Relaxed crystal structures

Sr24Hf3TcO32 (Pm-3m), relaxed in r2SCAN:
{"group": "Pm-3m", "cell": {"a": 10.114}, "sites": [["Sr", "12i", 0, 0.2487, 0.2487], ["Sr", "12j", 0.5, 0.2499, 0.2499], ["Hf", "3c", 0, 0.5, 0.5], ["Tc", "1a", 0, 0, 0], ["O", "6e", 0.2064, 0, 0], ["O", "6f", 0.2099, 0.5, 0.5], ["O", "8g", 0.2497, 0.2497, 0.2497], ["O", "12h", 0.2897, 0.5, 0]]}

Sr23Hf4OsO32 (Cmmm), relaxed in r2SCAN:
{"group": "Cmmm", "cell": {"a": 14.141, "b": 14.359, "c": 10.053}, "sites": [["Sr", "2a", 0, 0, 0], ["Sr", "2b", 0.5, 0, 0], ["Sr", "2c", 0.5, 0, 0.5], ["Sr", "4e", 0.25, 0.25, 0], ["Sr", "4f", 0.25, 0.25, 0.5], ["Sr", "16r", 0.12, 0.1246, 0.2586], ["Sr", "16r", 0.1269, 0.3756, 0.248], ["Hf", "4h", 0.2458, 0, 0.5], ["Hf", "4i", 0, 0.2496, 0], ["Os", "2d", 0, 0, 0.5], ["O", "4k", 0, 0, 0.2646], ["O", "4l", 0, 0.5, 0.2513], ["O", "8m", 0.25, 0.25, 0.2536], ["O", "8n", 0, 0.2526, 0.211], ["O", "8o", 0.247, 0, 0.2905], ["O", "8p", 0.1041, 0.1444, 0], ["O", "8p", 0.106, 0.3555, 0], ["O", "8q", 0.1325, 0.099, 0.5], ["O", "8q", 0.15, 0.395, 0.5]]}

Sr23RhHf4O32 (Amm2), relaxed in r2SCAN:
{"group": "Amm2", "cell": {"a": 10.11, "b": 14.201, "c": 14.344}, "sites": [["Sr", "2a", 0, 0, 0], ["Sr", "2a", 0, 0, 0.4986], ["Sr", "2b", 0.5, 0, 0.0006], ["Sr", "4d", 0, 0.2495, 0.2503], ["Sr", "4e", 0.5, 0.2484, 0.7491], ["Sr", "8f", 0.2479, 0.1261, 0.8749], ["Sr", "8f", 0.2488, 0.1264, 0.1243], ["Sr", "8f", 0.2525, 0.122, 0.6234], ["Sr", "8f", 0.2568, 0.1211, 0.3748], ["Rh", "2b", 0.5, 0, 0.5122], ["Hf", "2a", 0, 0, 0.2497], ["Hf", "2a", 0, 0, 0.7494], ["Hf", "4e", 0.5, 0.248, 0.4972], ["O", "4c", 0.2104, 0, 0.2475], ["O", "4c", 0.2102, 0, 0.7511], ["O", "4c", 0.2484, 0, 0.5001], ["O", "4c", 0.2511, 0, 0.9998], ["O", "4d", 0, 0.1046, 0.3539], ["O", "4d", 0, 0.1048, 0.6451], ["O", "4d", 0, 0.1059, 0.1439], ["O", "4d", 0, 0.1055, 0.8553], ["O", "4e", 0.5, 0.1329, 0.5989], ["O", "4e", 0.5, 0.1426, 0.3926], ["O", "4e", 0.5, 0.1467, 0.8952], ["O", "4e", 0.5, 0.1498, 0.1044], ["O", "8f", 0.2523, 0.2495, 0.7493], ["O", "8f", 0.2914, 0.2479, 0.4993]]}

Sr24Hf3TcO32 (Pm-3m), relaxed in HSEsol:
{"group": "Pm-3m", "cell": {"a": 10.011}, "sites": [["Sr", "12i", 0, 0.2485, 0.2485], ["Sr", "12j", 0.5, 0.2499, 0.2499], ["Hf", "3c", 0, 0.5, 0.5], ["Tc", "1a", 0, 0, 0], ["O", "6e", 0.2057, 0, 0], ["O", "6f", 0.2104, 0.5, 0.5], ["O", "8g", 0.2498, 0.2498, 0.2498], ["O", "12h", 0.2891, 0.5, 0]]}

Sr24Hf3ReO32 (Pm-3m), relaxed in HSEsol:
{"group": "Pm-3m", "cell": {"a": 10.013}, "sites": [["Sr", "12i", 0, 0.2486, 0.2486], ["Sr", "12j", 0.5, 0.2499, 0.2499], ["Hf", "3c", 0, 0.5, 0.5], ["Re", "1a", 0, 0, 0], ["O", "6e", 0.2068, 0, 0], ["O", "6f", 0.2104, 0.5, 0.5], ["O", "8g", 0.2498, 0.2498, 0.2498], ["O", "12h", 0.2892, 0.5, 0]]}

Sr24Hf3VO32 (P4/mmm), relaxed in HSEsol:
{"group": "P4/mmm", "cell": {"a": 10.004, "c": 9.984}, "sites": [["Sr", "4j", 0.2526, 0.2526, 0], ["Sr", "4k", 0.2507, 0.2507, 0.5], ["Sr", "8s", 0.2498, 0, 0.2498], ["Sr", "8t", 0.2507, 0.5, 0.2457], ["Hf", "1a", 0, 0, 0], ["Hf", "2e", 0, 0.5, 0.5], ["V", "1c", 0.5, 0.5, 0], ["O", "2g", 0, 0, 0.211], ["O", "2h", 0.5, 0.5, 0.1909], ["O", "4i", 0, 0.5, 0.2882], ["O", "4l", 0.211, 0, 0], ["O", "4m", 0.2898, 0, 0.5], ["O", "4n", 0.2968, 0.5, 0], ["O", "4o", 0.2114, 0.5, 0.5], ["O", "8r", 0.2507, 0.2507, 0.2499]]}

Sr23Hf4RuO32 (Cmmm), relaxed in r2SCAN:
{"group": "Cmmm", "cell": {"a": 14.141, "b": 14.359, "c": 10.06}, "sites": [["Sr", "2a", 0, 0, 0], ["Sr", "2b", 0.5, 0, 0], ["Sr", "2c", 0.5, 0, 0.5], ["Sr", "4e", 0.25, 0.25, 0], ["Sr", "4f", 0.25, 0.25, 0.5], ["Sr", "16r", 0.1203, 0.1247, 0.2578], ["Sr", "16r", 0.1268, 0.3757, 0.2483], ["Hf", "4h", 0.2452, 0, 0.5], ["Hf", "4i", 0, 0.2497, 0], ["Ru", "2d", 0, 0, 0.5], ["O", "4k", 0, 0, 0.2638], ["O", "4l", 0, 0.5, 0.2513], ["O", "8m", 0.25, 0.25, 0.2533], ["O", "8n", 0, 0.2525, 0.2108], ["O", "8o", 0.2469, 0, 0.2906], ["O", "8p", 0.1041, 0.1445, 0], ["O", "8p", 0.106, 0.3555, 0], ["O", "8q", 0.1327, 0.0999, 0.5], ["O", "8q", 0.15, 0.3952, 0.5]]}

Sr23Hf4RuO32 (Cmmm), relaxed in r2SCAN0:
{"group": "Cmmm", "cell": {"a": 14.084, "b": 14.302, "c": 10.022}, "sites": [["Sr", "2a", 0, 0, 0], ["Sr", "2b", 0.5, 0, 0], ["Sr", "2c", 0.5, 0, 0.5], ["Sr", "4e", 0.25, 0.25, 0], ["Sr", "4f", 0.25, 0.25, 0.5], ["Sr", "16r", 0.1204, 0.1247, 0.2575], ["Sr", "16r", 0.1268, 0.3757, 0.2485], ["Hf", "4h", 0.2447, 0, 0.5], ["Hf", "4i", 0, 0.2498, 0], ["Ru", "2d", 0, 0, 0.5], ["O", "4k", 0, 0, 0.2648], ["O", "4l", 0, 0.5, 0.2512], ["O", "8m", 0.25, 0.25, 0.2533], ["O", "8n", 0, 0.2525, 0.2106], ["O", "8o", 0.2468, 0, 0.2907], ["O", "8p", 0.104, 0.1444, 0], ["O", "8p", 0.1059, 0.3554, 0], ["O", "8q", 0.1325, 0.0997, 0.5], ["O", "8q", 0.1501, 0.3952, 0.5]]}

Sr24Hf3MoO32 (P4/mmm), relaxed in r2SCAN:
{"group": "P4/mmm", "cell": {"a": 10.111, "c": 10.131}, "sites": [["Sr", "4j", 0.2507, 0.2507, 0], ["Sr", "4k", 0.25, 0.25, 0.5], ["Sr", "8s", 0.2505, 0, 0.2501], ["Sr", "8t", 0.2528, 0.5, 0.2504], ["Hf", "1a", 0, 0, 0], ["Hf", "2e", 0, 0.5, 0.5], ["Mo", "1c", 0.5, 0.5, 0], ["O", "2g", 0, 0, 0.2094], ["O", "2h", 0.5, 0.5, 0.215], ["O", "4i", 0, 0.5, 0.2901], ["O", "4l", 0.2105, 0, 0], ["O", "4m", 0.2899, 0, 0.5], ["O", "4n", 0.296, 0.5, 0], ["O", "4o", 0.2102, 0.5, 0.5], ["O", "8r", 0.2501, 0.2501, 0.2494]]}

Sr24Hf3WO32 (P4/mmm), relaxed in r2SCAN:
{"group": "P4/mmm", "cell": {"a": 10.112, "c": 10.131}, "sites": [["Sr", "4j", 0.2503, 0.2503, 0], ["Sr", "4k", 0.2501, 0.2501, 0.5], ["Sr", "8s", 0.2505, 0, 0.2503], ["Sr", "8t", 0.2528, 0.5, 0.2502], ["Hf", "1a", 0, 0, 0], ["Hf", "2e", 0, 0.5, 0.5], ["W", "1c", 0.5, 0.5, 0], ["O", "2g", 0, 0, 0.2094], ["O", "2h", 0.5, 0.5, 0.2147], ["O", "4i", 0, 0.5, 0.2901], ["O", "4l", 0.2105, 0, 0], ["O", "4m", 0.2899, 0, 0.5], ["O", "4n", 0.2963, 0.5, 0], ["O", "4o", 0.2101, 0.5, 0.5], ["O", "8r", 0.2501, 0.2501, 0.2494]]}

Sr24CrHf3O32 (P4/mmm), relaxed in r2SCAN:
{"group": "P4/mmm", "cell": {"a": 10.089, "c": 10.113}, "sites": [["Sr", "4j", 0.2469, 0.2469, 0], ["Sr", "4k", 0.2503, 0.2503, 0.5], ["Sr", "8s", 0.2459, 0, 0.2492], ["Sr", "8t", 0.2494, 0.5, 0.2496], ["Cr", "1a", 0, 0, 0], ["Hf", "1c", 0.5, 0.5, 0], ["Hf", "2e", 0, 0.5, 0.5], ["O", "2g", 0, 0, 0.2056], ["O", "2h", 0.5, 0.5, 0.2095], ["O", "4i", 0, 0.5, 0.2895], ["O", "4l", 0.1952, 0, 0], ["O", "4m", 0.2891, 0, 0.5], ["O", "4n", 0.2887, 0.5, 0], ["O", "4o", 0.2102, 0.5, 0.5], ["O", "8r", 0.2497, 0.2497, 0.2492]]}

Sr24MnHf3O32 (Pm-3m), relaxed in r2SCAN:
{"group": "Pm-3m", "cell": {"a": 10.096}, "sites": [["Sr", "12i", 0, 0.2472, 0.2472], ["Sr", "12j", 0.5, 0.2498, 0.2498], ["Mn", "1a", 0, 0, 0], ["Hf", "3c", 0, 0.5, 0.5], ["O", "6e", 0.1976, 0, 0], ["O", "6f", 0.2099, 0.5, 0.5], ["O", "8g", 0.2495, 0.2495, 0.2495], ["O", "12h", 0.289, 0.5, 0]]}
